Relaxed surfaces of Co8NbTi3Al4 (Pm-3m)

Miller indices refer to the conventional cell with roughly a = 5.8 Å. A slab's termination, or an adsorbate's site, needn't be the most stable one. Unless it was free, the lattice is the bulk crystal's, which may come from another functional.

A (110) slab (12 Al, 24 Co, 3 Nb and 9 Ti atoms, net moment 3 μB), relaxed in PBEsol with the first 16 atoms held:
48
Lattice="5.7986 0 0 0 8.2004 0 0 0 25.0414" pbc="T T F"
Co 1.457 0 11.512
Co 4.341 0 11.512
Al 0 2.05 11.501
Ti 2.899 2.05 11.501
Co 1.457 4.1 11.49
Co 4.341 4.1 11.49
Al 0 6.15 11.501
Ti 2.899 6.15 11.501
Ti 0 0 13.551
Al 2.899 0 13.551
Co 1.457 2.039 13.551
Co 4.341 2.039 13.551
Nb 0 4.1 13.551
Al 2.899 4.1 13.551
Co 1.457 6.161 13.551
Co 4.341 6.161 13.551
Al 0 2.054 7.301
Al 0 6.147 7.301
Ti 2.899 2.082 7.411
Ti 2.899 6.119 7.411
Co 1.442 0 7.551
Co 4.357 0 7.551
Co 1.391 4.1 7.588
Co 4.408 4.1 7.588
Nb 0 0 9.414
Ti 0 4.1 9.433
Al 2.899 0 9.464
Co 1.481 2.059 9.469
Co 4.318 2.059 9.469
Al 2.899 4.1 9.462
Co 1.481 6.141 9.469
Co 4.318 6.141 9.469
Co 1.423 0 15.588
Co 4.376 0 15.588
Al 0 2.046 15.59
Ti 2.899 2.046 15.615
Co 1.434 4.1 15.601
Co 4.364 4.1 15.601
Al 0 6.155 15.59
Ti 2.899 6.155 15.615
Co 1.496 2.046 17.47
Co 4.303 2.046 17.47
Co 1.496 6.154 17.47
Co 4.303 6.154 17.47
Ti 0 4.1 17.646
Nb 0 0 17.669
Al 2.899 0 17.743
Al 2.899 4.1 17.741

A (111) slab (16 Al, 32 Co, 4 Nb and 12 Ti atoms, net moment 4.2 μB), relaxed in PBEsol with the first 20 atoms held:
64
Lattice="8.2004 0 0 4.1002 7.1017 0 0 0 28.1533" pbc="T T F"
Co 4.1 2.367 12.421
Co 8.2 2.38 12.403
Co 6.161 5.912 12.403
Co 10.24 5.912 12.403
Nb 0 0 13.244
Ti 4.1 0 13.244
Ti 2.05 3.551 13.244
Ti 6.15 3.551 13.244
Co 2.061 1.19 14.086
Co 6.139 1.19 14.086
Co 4.1 4.722 14.086
Co 8.2 4.734 14.068
Al 4.1 2.367 14.918
Al 8.2 2.367 14.918
Al 6.15 5.918 14.918
Al 10.25 5.918 14.918
Co 0 0 15.768
Co 4.1 0.013 15.751
Co 2.061 3.545 15.751
Co 6.139 3.545 15.751
Co 8.2 2.389 7.774
Co 6.17 5.907 7.774
Co 10.231 5.907 7.774
Al 4.1 0.031 8.232
Al 2.077 3.536 8.232
Al 6.124 3.536 8.232
Al 0 0 8.252
Co 2.07 1.195 9.105
Co 6.131 1.195 9.105
Co 4.1 4.712 9.105
Co 8.2 4.734 9.082
Nb 4.1 2.367 9.808
Ti 8.2 2.379 9.881
Ti 6.16 5.912 9.881
Ti 10.241 5.912 9.881
Co 0 0 10.784
Co 4.1 0.006 10.79
Co 2.055 3.548 10.79
Co 6.145 3.548 10.79
Al 8.2 4.734 11.549
Al 2.054 1.186 11.559
Al 6.146 1.186 11.559
Al 4.1 4.73 11.559
Ti 2.062 1.19 16.598
Ti 6.139 1.19 16.598
Ti 4.1 4.721 16.598
Nb 8.2 4.734 16.589
Co 8.2 2.355 17.443
Co 6.14 5.924 17.443
Co 10.261 5.924 17.443
Co 4.1 2.367 17.502
Al 0 0 18.177
Al 6.158 3.555 18.338
Al 10.243 3.555 18.338
Al 8.2 7.093 18.338
Co 2.06 1.189 19.048
Co 6.141 1.189 19.048
Co 4.1 4.724 19.048
Co 8.2 4.734 18.988
Ti 8.2 2.35 19.852
Nb 4.1 2.367 19.866
Ti 6.135 5.927 19.852
Ti 10.266 5.927 19.852
Co 0 0 20.442

A (211) slab (20 Al, 40 Co, 5 Nb and 15 Ti atoms, net moment 5.3 μB), relaxed in PBEsol with the first 24 atoms held:
80
Lattice="8.2004 0 0 0 10.0434 0 0 0 26.6289" pbc="T T F"
Co 0 0.841 12.124
Co 4.1 0.824 12.137
Ti 0 3.348 12.137
Nb 4.1 3.348 12.137
Co 0 5.854 12.15
Co 4.1 5.872 12.137
Al 0 8.369 12.137
Al 4.1 8.369 12.137
Al 2.05 1.674 13.321
Al 6.15 1.674 13.321
Co 2.039 4.189 13.327
Co 6.161 4.189 13.327
Ti 2.05 6.696 13.321
Ti 6.15 6.696 13.321
Co 2.061 9.202 13.314
Co 6.139 9.202 13.314
Nb 0 0 14.504
Ti 4.1 0 14.504
Co 0 2.524 14.504
Co 4.1 2.506 14.517
Al 0 5.022 14.504
Al 4.1 5.022 14.504
Co 0 7.519 14.504
Co 4.1 7.537 14.492
Al 0 4.983 7.445
Ti 0 10.007 7.594
Co 0 2.553 7.74
Co 0 7.486 7.693
Al 2.128 8.337 8.535
Al 6.073 8.337 8.535
Ti 2.06 3.342 8.559
Ti 6.141 3.342 8.559
Co 1.996 5.821 8.725
Co 6.205 5.821 8.725
Co 1.949 0.775 8.773
Co 6.251 0.775 8.773
Al 4.1 1.637 9.636
Ti 4.1 6.664 9.678
Co 0 4.1 9.829
Co 4.1 4.163 9.793
Nb 0 6.67 9.776
Co 0 9.199 9.807
Co 4.1 9.179 9.817
Al 0 1.651 9.864
Ti 2.076 10.026 10.93
Ti 6.124 10.026 10.93
Co 2.069 2.523 10.953
Co 6.131 2.523 10.953
Al 2.062 5.017 10.962
Al 6.138 5.017 10.962
Co 2.075 7.544 11.003
Co 6.126 7.544 11.003
Co 2.065 5.85 15.636
Co 6.135 5.85 15.636
Co 2.092 0.822 15.694
Co 6.108 0.822 15.694
Ti 2.072 3.364 15.701
Ti 6.129 3.364 15.701
Al 2.069 8.373 15.678
Al 6.132 8.373 15.678
Al 0 1.704 16.772
Co 0 4.205 16.833
Co 4.1 4.211 16.819
Ti 0 6.712 16.83
Co 0 9.273 16.833
Co 4.1 9.256 16.825
Al 4.1 1.711 17.016
Nb 4.1 6.742 16.992
Co 1.93 2.569 17.871
Co 6.27 2.569 17.871
Co 1.949 7.54 17.909
Co 6.252 7.54 17.909
Al 2.113 5.042 18.095
Al 6.088 5.042 18.095
Ti 2.063 10.036 18.086
Ti 6.137 10.036 18.086
Co 0 0.827 18.899
Co 0 5.918 18.886
Nb 0 3.391 19.12
Al 0 8.412 19.194

A (210) slab (16 Al, 32 Co, 4 Nb and 12 Ti atoms, net moment 7.7 μB), relaxed in PBEsol with the first 28 atoms held:
64
Lattice="5.7986 0 0 0 12.966 0 0 0 25.1528" pbc="T T F"
Co 1.457 0.638 10.628
Co 4.341 0.638 10.628
Co 1.457 7.128 10.642
Co 4.341 7.128 10.642
Nb 0 2.593 11.28
Al 2.899 2.593 11.28
Al 0 9.076 11.28
Ti 2.899 9.076 11.28
Co 1.457 4.548 11.932
Co 4.341 4.548 11.932
Co 1.457 11.025 11.918
Co 4.341 11.025 11.918
Al 0 0 12.576
Ti 2.899 0 12.576
Ti 0 6.483 12.576
Al 2.899 6.483 12.576
Co 1.457 1.941 13.235
Co 4.341 1.941 13.235
Co 1.457 8.417 13.221
Co 4.341 8.417 13.221
Al 0 3.89 13.873
Ti 2.899 3.89 13.873
Nb 0 10.373 13.873
Al 2.899 10.373 13.873
Co 1.457 5.838 14.511
Co 4.341 5.838 14.511
Co 1.457 12.328 14.525
Co 4.341 12.328 14.525
Al 0 10.449 7.476
Ti 2.899 10.502 7.54
Co 1.504 5.801 8.246
Co 4.294 5.801 8.246
Co 1.435 12.245 8.237
Co 4.364 12.245 8.237
Al 0 1.304 8.584
Nb 0 7.672 8.582
Al 2.899 7.735 8.64
Ti 2.899 1.301 8.66
Co 1.484 9.68 9.349
Co 4.315 9.68 9.349
Co 1.457 3.161 9.403
Co 4.342 3.161 9.403
Al 0 5.133 9.975
Ti 2.899 5.139 9.973
Ti 0 11.669 10.004
Al 2.899 11.665 10.036
Al 0 7.774 15.109
Ti 2.899 7.779 15.135
Ti 0 1.343 15.209
Al 2.899 1.356 15.168
Co 1.476 3.324 15.732
Co 4.323 3.324 15.732
Co 1.426 9.756 15.84
Co 4.373 9.756 15.84
Nb 0 5.15 16.494
Al 0 11.723 16.539
Ti 2.899 11.814 16.528
Al 2.899 5.17 16.559
Co 1.411 0.695 16.901
Co 4.387 0.695 16.901
Co 1.454 7.18 16.91
Co 4.344 7.18 16.91
Ti 0 8.926 17.635
Al 2.899 8.962 17.667
